Relaxed structures: GaAs0.375Sb0.625/In0.0625Al0.25Ga0.6875As0.4375Sb0.5625 on GaSb(001)

Each layer is strained to the substrate's lattice, and an alloy is one quasirandom cell.

Bulk In0.0625Al0.25Ga0.6875As0.4375Sb0.5625, strained in its (001) plane (4 Al, 7 As, 11 Ga, 1 In and 9 Sb atoms), relaxed in r2SCAN+rVV10:
32
Lattice="8.6394 0 0 0 8.6394 0 0 0 11.5742" pbc="T T T"
Ga 4.294 0.008 0.553
Ga 0.013 0.129 0.639
Al 4.214 4.304 0.613
Al 0.116 4.194 0.716
Sb 2.172 0.022 2.094
Sb 6.459 0.032 2.099
As 2.198 4.26 2.094
Sb 6.453 4.284 2.121
Al 2.155 6.363 3.447
Ga 2.25 2.218 3.568
Ga 6.504 6.489 3.595
Ga 6.377 2.144 3.696
As 4.263 2.091 5.014
Sb 4.281 6.557 5.01
Sb 0.045 2.176 5.091
Sb 0.06 6.463 5.09
Ga 4.201 0.112 6.509
In 4.221 4.224 6.541
Ga 0.125 0.006 6.607
Al 0.129 4.317 6.668
As 2.195 0.032 8.009
Sb 6.451 0.037 7.992
As 2.118 4.303 8.118
Sb 6.53 4.301 8.08
Ga 2.16 2.14 9.432
Ga 2.239 6.512 9.364
Ga 6.363 6.496 9.496
Ga 6.481 2.16 9.579
As 0.039 2.166 10.833
As 4.283 2.165 10.827
As 4.265 6.472 10.834
Sb 0.019 6.493 10.857

A superlattice of the two layers (7 Al, 20 As, 40 Ga, 1 In and 28 Sb atoms), relaxed in r2SCAN:
96
Lattice="8.6394 0 0 0 8.6394 0 0 0 34.6975" pbc="T T T"
Ga 4.193 0.112 0.699
Ga 0.136 0.006 0.797
Ga 4.215 4.219 0.755
Ga 0.112 4.315 0.85
Sb 6.454 0.032 2.142
As 2.198 0.029 2.205
As 2.195 4.295 2.224
Sb 6.454 4.291 2.199
Ga 2.256 6.486 3.526
Ga 2.179 2.158 3.599
Ga 6.359 6.493 3.626
Ga 6.478 2.149 3.714
As 0.023 2.156 4.982
As 4.308 2.156 4.986
Sb 0.006 6.486 4.998
As 4.292 6.485 4.986
Ga 4.308 0.007 6.318
Ga 4.31 4.314 6.313
Ga 0.008 0.121 6.414
Ga 0.007 4.2 6.407
Sb 2.188 0.036 7.883
Sb 6.447 0.033 7.899
Sb 2.189 4.285 7.883
Sb 6.448 4.288 7.898
Ga 2.162 6.482 9.335
Ga 2.268 2.157 9.446
Ga 6.479 6.481 9.397
Ga 6.356 2.159 9.495
Sb 0.026 2.156 10.896
As 4.277 2.156 10.9
Sb 0.038 6.483 10.897
Sb 4.285 6.483 10.888
Ga 4.224 0.107 12.33
Ga 4.215 4.213 12.311
Ga 0.107 0.005 12.433
Ga 0.114 4.315 12.416
As 2.2 0.027 13.794
Sb 6.452 0.026 13.82
As 2.2 4.293 13.784
Sb 6.449 4.294 13.764
Ga 2.259 6.478 15.099
Ga 2.183 2.162 15.172
Ga 6.473 2.189 15.333
Ga 6.349 6.452 15.256
As 0.047 2.193 16.568
As 4.285 2.175 16.596
Sb 0.028 6.457 16.586
As 4.262 6.454 16.604
Ga 4.297 0.005 17.882
Ga 0.017 0.124 17.924
Al 4.212 4.3 17.964
Al 0.122 4.192 18.056
Sb 2.165 0.018 19.411
Sb 6.473 0.029 19.416
As 2.197 4.258 19.441
Sb 6.458 4.282 19.461
Al 2.154 6.365 20.784
Ga 2.247 2.208 20.904
Ga 6.51 6.492 20.931
Ga 6.382 2.138 21.028
Sb 4.283 6.561 22.345
As 4.266 2.086 22.35
Sb 0.046 2.172 22.434
Sb 0.063 6.462 22.433
Ga 4.204 0.11 23.854
In 4.225 4.224 23.88
Ga 0.127 0.004 23.951
Al 0.131 4.315 24.011
Sb 6.454 0.034 25.339
As 2.197 0.03 25.354
Sb 6.536 4.298 25.432
As 2.119 4.3 25.464
Ga 2.239 6.512 26.717
Ga 2.161 2.136 26.784
Ga 6.367 6.497 26.848
Ga 6.485 2.153 26.931
As 0.041 2.155 28.199
As 4.285 2.162 28.179
Sb 0.021 6.502 28.221
As 4.269 6.474 28.185
Ga 4.297 0.008 29.491
Al 4.216 4.304 29.528
Ga 0.014 0.129 29.609
Al 0.115 4.195 29.637
As 2.2 4.264 31.001
Sb 6.451 4.286 31.037
Sb 2.193 0.026 31.058
Sb 6.44 0.033 31.068
Al 2.173 6.341 32.38
Ga 2.264 2.251 32.505
Ga 6.48 6.466 32.546
Ga 6.35 2.175 32.641
Sb 0.043 2.185 33.993
As 4.25 2.195 34.004
Sb 0.063 6.455 33.994
Sb 4.27 6.455 33.998
